Relaxed structures: Im-3m Li(100) on Fm-3m LaS(100)

13 cells of Li(100) on 9 of LaS(100), with [032] along [011]; the film is strained by −0.7% and −0.7% in the plane and +1.3% along its normal. The learned potential PET-MAD placed the film on the substrate, for up to three pairs of terminations. DFT then relaxed up to 6 Å on each side of the interface, with the rest of the substrate held and the rest of the film rigid, and the same atoms of each slab alone.

The interface (La36Li91S36), relaxed in r2SCAN+rVV10:
163
Lattice="12.443 0 0 0 12.443 0 0 0 35.84" pbc="T T F"
S -0.001 0.006 6.991
S 4.146 0.006 6.991
S 8.294 0.006 6.991
S -0.001 4.153 6.991
S 4.146 4.153 6.991
S 8.294 4.153 6.991
S -0.001 8.301 6.991
S 4.146 8.301 6.991
S 8.294 8.301 6.991
La 2.072 2.08 7.238
La 6.219 2.08 7.238
La 10.367 2.08 7.238
La 2.072 6.227 7.238
La 6.219 6.227 7.238
La 10.367 6.227 7.238
La 2.072 10.375 7.238
La 6.219 10.375 7.238
La 10.367 10.375 7.238
La 0 0.004 10.036
La 4.148 0.004 10.036
La 8.295 0.004 10.036
S 2.072 2.078 10.045
S 6.22 2.078 10.045
S 10.367 2.078 10.045
La 0 4.152 10.036
La 4.148 4.152 10.036
La 8.295 4.152 10.036
S 2.072 6.226 10.045
S 6.22 6.226 10.045
S 10.367 6.226 10.045
La 0 8.3 10.036
La 4.148 8.3 10.036
La 8.295 8.3 10.036
S 2.072 10.374 10.045
S 6.22 10.374 10.045
S 10.367 10.374 10.045
S 0 0.002 12.943
La 2.073 2.078 12.914
La 6.229 2.078 12.934
La 10.367 2.075 12.915
La 2.076 6.216 12.935
La 6.222 6.223 12.923
La 10.366 6.23 12.934
La 2.076 10.371 12.913
La 6.215 10.368 12.934
La 10.369 10.368 12.915
S 4.149 0.006 13.019
S 4.151 4.146 12.997
S 8.299 4.152 12.998
S 12.438 4.151 13.018
S 0.004 8.295 13.02
S 4.144 8.294 12.996
S 8.292 8.301 12.995
S 8.293 12.44 13.022
S 2.055 2.068 15.813
S 10.375 2.054 15.817
S 6.222 6.219 15.85
S 2.07 10.387 15.811
S 10.387 10.372 15.817
La 0 12.441 15.78
La 4.145 0.032 15.935
S 6.276 2.064 15.867
La 4.167 4.122 15.886
La 12.411 4.145 15.934
La 8.322 4.167 15.887
S 2.065 6.166 15.871
S 10.378 6.276 15.867
La 0.033 8.297 15.937
La 4.123 8.274 15.885
La 8.274 8.319 15.882
S 6.167 10.378 15.869
La 8.299 12.411 15.941
Li 1.931 1.727 18.13
Li 10.731 1.944 18.135
Li 1.749 10.507 18.127
Li 10.505 10.691 18.138
Li 6.668 2.017 18.226
Li 2.016 5.75 18.232
Li 10.411 6.678 18.227
Li 5.748 10.408 18.227
Li 6.221 6.216 18.265
Li 4.208 3.419 19.142
Li 9.01 4.219 19.146
Li 3.425 8.195 19.139
Li 8.202 8.979 19.136
Li 4.598 0.658 19.829
Li 11.769 4.606 19.822
Li 0.655 7.848 19.816
Li 7.814 11.731 19.845
Li -0.001 12.421 19.871
Li 9.24 1.711 20.373
Li 1.727 3.151 20.413
Li 10.668 9.257 20.423
Li 3.17 10.675 20.408
Li 6.636 3.97 20.464
Li 3.988 5.782 20.469
Li 8.45 6.629 20.48
Li 5.786 8.451 20.474
Li 2.334 0.581 21.92
Li 6.909 1.412 21.93
Li 11.814 2.325 21.903
Li 1.425 5.523 21.912
Li 11.011 6.896 21.923
Li 0.591 10.084 21.92
Li 5.507 11.005 21.941
Li 10.09 11.833 21.921
Li 4.25 3.221 22.12
Li 9.193 4.232 22.119
Li 3.231 8.167 22.123
Li 8.166 9.189 22.127
Li 6.212 6.205 22.232
Li 4.775 0.941 23.814
Li 9.56 1.898 23.814
Li 1.903 2.855 23.814
Li 6.689 3.812 23.814
Li 11.475 4.769 23.814
Li 3.818 5.726 23.814
Li 8.603 6.683 23.814
Li 0.946 7.641 23.814
Li 5.732 8.598 23.814
Li 10.518 9.555 23.814
Li 2.86 10.512 23.814
Li 7.646 11.469 23.814
Li 12.432 12.426 23.814
Li 2.38 0.464 25.519
Li 7.166 1.421 25.519
Li 11.951 2.378 25.519
Li 4.294 3.335 25.519
Li 9.08 4.293 25.519
Li 1.423 5.25 25.519
Li 6.208 6.207 25.519
Li 10.994 7.164 25.519
Li 3.337 8.121 25.519
Li 8.123 9.078 25.519
Li 0.466 10.036 25.519
Li 5.251 10.993 25.519
Li 10.037 11.95 25.519
Li 4.773 0.947 27.223
Li 9.558 1.904 27.223
Li 1.901 2.861 27.223
Li 6.687 3.818 27.223
Li 11.473 4.775 27.223
Li 3.815 5.732 27.223
Li 8.601 6.689 27.223
Li 0.944 7.647 27.223
Li 5.73 8.604 27.223
Li 10.515 9.561 27.223
Li 2.858 10.518 27.223
Li 7.644 11.475 27.223
Li 12.43 12.432 27.223
Li 2.377 0.469 29.096
Li 7.163 1.427 29.096
Li 11.949 2.384 29.096
Li 4.291 3.341 29.096
Li 9.077 4.298 29.096
Li 1.42 5.255 29.096
Li 6.206 6.212 29.096
Li 10.991 7.17 29.096
Li 3.334 8.127 29.096
Li 8.12 9.084 29.096
Li 0.463 10.041 29.096
Li 5.249 10.998 29.096
Li 10.034 11.955 29.096

The strained slab of Im-3m Li(100) alone (Li91), relaxed in r2SCAN+rVV10:
91
Lattice="12.443 0 0 0 12.443 0 0 0 24" pbc="T T F"
Li 2.381 0.456 6.717
Li 7.167 1.414 6.717
Li 11.952 2.371 6.717
Li 4.295 3.328 6.717
Li 9.081 4.285 6.717
Li 1.424 5.242 6.717
Li 6.209 6.199 6.717
Li 10.995 7.157 6.717
Li 3.338 8.114 6.717
Li 8.124 9.071 6.717
Li 0.466 10.028 6.717
Li 5.252 10.985 6.717
Li 10.038 11.942 6.717
Li 4.776 0.933 8.59
Li 9.562 1.89 8.59
Li 1.905 2.848 8.59
Li 6.69 3.805 8.59
Li 11.476 4.762 8.59
Li 3.819 5.719 8.59
Li 8.605 6.676 8.59
Li 0.947 7.633 8.59
Li 5.733 8.591 8.59
Li 10.519 9.548 8.59
Li 2.862 10.505 8.59
Li 7.648 11.462 8.59
Li 12.433 12.419 8.59
Li 2.384 0.451 10.295
Li 7.17 1.409 10.295
Li 11.956 2.366 10.295
Li 4.298 3.323 10.295
Li 9.084 4.28 10.295
Li 1.427 5.237 10.295
Li 6.213 6.194 10.295
Li 10.999 7.151 10.295
Li 3.341 8.108 10.295
Li 8.127 9.066 10.295
Li 0.47 10.023 10.295
Li 5.256 10.98 10.295
Li 10.041 11.937 10.295
Li 4.778 0.928 12.001
Li 9.564 1.885 12.001
Li 1.907 2.842 12.001
Li 6.693 3.799 12.001
Li 11.478 4.756 12.001
Li 3.821 5.713 12.001
Li 8.607 6.67 12.001
Li 0.95 7.628 12.001
Li 5.736 8.585 12.001
Li 10.521 9.542 12.001
Li 2.864 10.499 12.001
Li 7.65 11.456 12.001
Li 12.436 12.414 12.001
Li 2.384 0.451 13.706
Li 7.169 1.408 13.706
Li 11.955 2.365 13.706
Li 4.298 3.322 13.706
Li 9.084 4.28 13.706
Li 1.426 5.237 13.706
Li 6.212 6.194 13.706
Li 10.998 7.151 13.706
Li 3.341 8.108 13.706
Li 8.126 9.065 13.706
Li 0.469 10.023 13.706
Li 5.255 10.98 13.706
Li 10.041 11.937 13.706
Li 4.776 0.934 15.41
Li 9.562 1.891 15.41
Li 1.905 2.848 15.41
Li 6.691 3.805 15.41
Li 11.476 4.762 15.41
Li 3.819 5.719 15.41
Li 8.605 6.677 15.41
Li 0.948 7.634 15.41
Li 5.733 8.591 15.41
Li 10.519 9.548 15.41
Li 2.862 10.505 15.41
Li 7.648 11.462 15.41
Li 12.434 12.419 15.41
Li 2.381 0.457 17.283
Li 7.167 1.414 17.283
Li 11.952 2.371 17.283
Li 4.295 3.328 17.283
Li 9.081 4.285 17.283
Li 1.424 5.242 17.283
Li 6.209 6.199 17.283
Li 10.995 7.157 17.283
Li 3.338 8.114 17.283
Li 8.124 9.071 17.283
Li 0.467 10.028 17.283
Li 5.252 10.985 17.283
Li 10.038 11.943 17.283
